Relaxed point defects in SiOS3 (R-3)

Each is one defect in a periodic cell, named by the atoms that it adds and removes. Nearby atoms may have rearranged, and its site needn't be the most stable one. Unless it was free, the lattice is the bulk crystal's, which may come from another functional.

N in place of one O atom (NO11S36Si12, charge +1), loosely relaxed in r2SCAN+rVV10:
60
Lattice="-5.3477 -9.2624 0 -10.6953 0 0 0 -6.1749 -13.1983" pbc="T T T"
O -9.108 -12.821 -12.954
Si -10.366 -13.866 -12.911
Si -8.779 -11.241 -12.82
Si -11.903 -11.253 -12.715
O -11.614 -12.849 -12.622
S -8.964 -7.721 -12.531
N -10.331 -10.467 -12.291
S -13.552 -10.646 -11.567
S -4.726 -6.207 -11.566
S -7.165 -10.773 -11.539
S -11.994 -7.882 -11.434
S -10.184 -9.134 -11.293
S -15.571 -14.376 -11.193
S -8.496 -6.284 -11.243
S -11.411 -6.432 -10.17
S -9.424 -13.084 -9.317
S -12.616 -13.341 -9.082
S -11.239 -10.435 -8.878
S -5.542 -4.945 -8.393
S -5.657 -12.124 -8.258
S -9.472 -11.312 -8.284
S -8.252 -7.911 -8.203
S -3.198 -7.744 -8.224
S -12.736 -11.569 -8.051
O -9.712 -5.439 -6.958
O -1.625 -5.362 -6.91
O -11.073 -7.645 -6.813
Si -9.551 -7.056 -6.773
Si -12.559 -6.971 -6.767
Si -10.985 -4.422 -6.834
Si -5.628 -10.98 -6.452
O -4.366 -9.949 -6.354
Si -7.216 -8.435 -6.42
Si -4.217 -8.325 -6.44
O -5.737 -7.74 -6.371
O -6.968 -10.048 -6.33
S -6.887 -4.229 -5.09
S -8.542 -7.625 -4.989
S -13.609 -7.487 -5.004
S -10.867 -3.294 -5.047
S -11.291 -10.394 -4.924
S -3.73 -3.511 -4.758
S -7.395 -2.42 -4.257
S -5.193 -4.783 -4.074
S -9.624 -10.993 -3.881
S -6.71 -10.27 -2.958
S -14.273 -9.646 -2.514
S -5.798 -7.318 -2.197
S -10.377 -1.783 -2.088
S -7.183 -8.726 -1.679
S -10.649 -8.813 -1.496
S -12.564 -4.475 -1.457
S -8.038 -4.332 -1.47
S -14.74 -7.993 -1.361
O -4.965 -4.409 -0.577
O -3.647 -2.141 -0.385
Si -3.485 -3.771 -0.299
Si -6.434 -3.793 -0.207
Si -4.944 -1.157 -0.163
O -6.209 -2.181 -0.141

N in place of one O atom (NO11S36Si12, atomic moments summing to 0.7 μB), loosely relaxed in r2SCAN+rVV10:
60
Lattice="-5.3477 -9.2624 0 -10.6953 0 0 0 -6.1749 -13.1983" pbc="T T T"
Si -10.692 -13.988 -13.041
O -9.384 -13.02 -12.983
Si -12.183 -11.406 -12.964
Si -9.285 -11.358 -12.977
O -12.028 -13.063 -12.933
N -10.744 -10.634 -12.752
S -5.668 -13.667 -11.737
S -13.76 -10.8 -11.621
S -7.735 -10.722 -11.612
S -11.932 -7.552 -11.561
S -5.275 -6.295 -11.601
S -8.794 -6.763 -11.501
S -1.719 -5.652 -10.905
S -14.606 -14.151 -10.797
S -10.18 -7.963 -10.587
S -11.126 -10.652 -9.296
S -8.943 -13.035 -9.075
S -6.771 -4.43 -8.947
S -9.336 -11.121 -8.409
S -12.502 -11.787 -8.272
S -5.396 -12.194 -8.2
S -2.803 -7.869 -8.207
S -7.833 -7.826 -8.187
S -4.975 -4.936 -8.097
O -10.678 -7.71 -6.836
Si -9.179 -7.06 -6.751
O -11.995 -5.46 -6.833
O -9.393 -5.443 -6.845
Si -12.183 -7.081 -6.749
Si -10.701 -4.466 -6.75
Si -5.336 -11.026 -6.423
Si -6.843 -8.427 -6.409
Si -3.84 -8.417 -6.429
O -14.733 -10.036 -6.347
O -6.64 -10.045 -6.32
O -5.342 -7.783 -6.333
S -11.034 -10.518 -5.123
S -8.181 -7.653 -4.967
S -13.217 -7.635 -4.968
S -6.745 -4.309 -4.982
S -3.558 -3.687 -5.038
S -10.648 -3.297 -4.97
S -9.271 -11.096 -4.24
S -7.081 -2.437 -4.193
S -4.974 -4.851 -4.1
S -5.69 -7.525 -2.483
S -14.32 -9.987 -2.269
S -1.468 -1.272 -2.303
S -10.752 -9.031 -1.613
S -7.155 -8.646 -1.582
S -14.632 -8.084 -1.578
S -2.477 -4.676 -1.627
S -8.252 -4.631 -1.627
S -10.423 -1.934 -1.454
O -5.371 -4.542 -0.482
Si -3.872 -3.937 -0.25
O -4.047 -2.3 -0.273
Si -6.856 -3.917 -0.229
O -6.653 -2.286 -0.228
Si -5.344 -1.313 -0.164
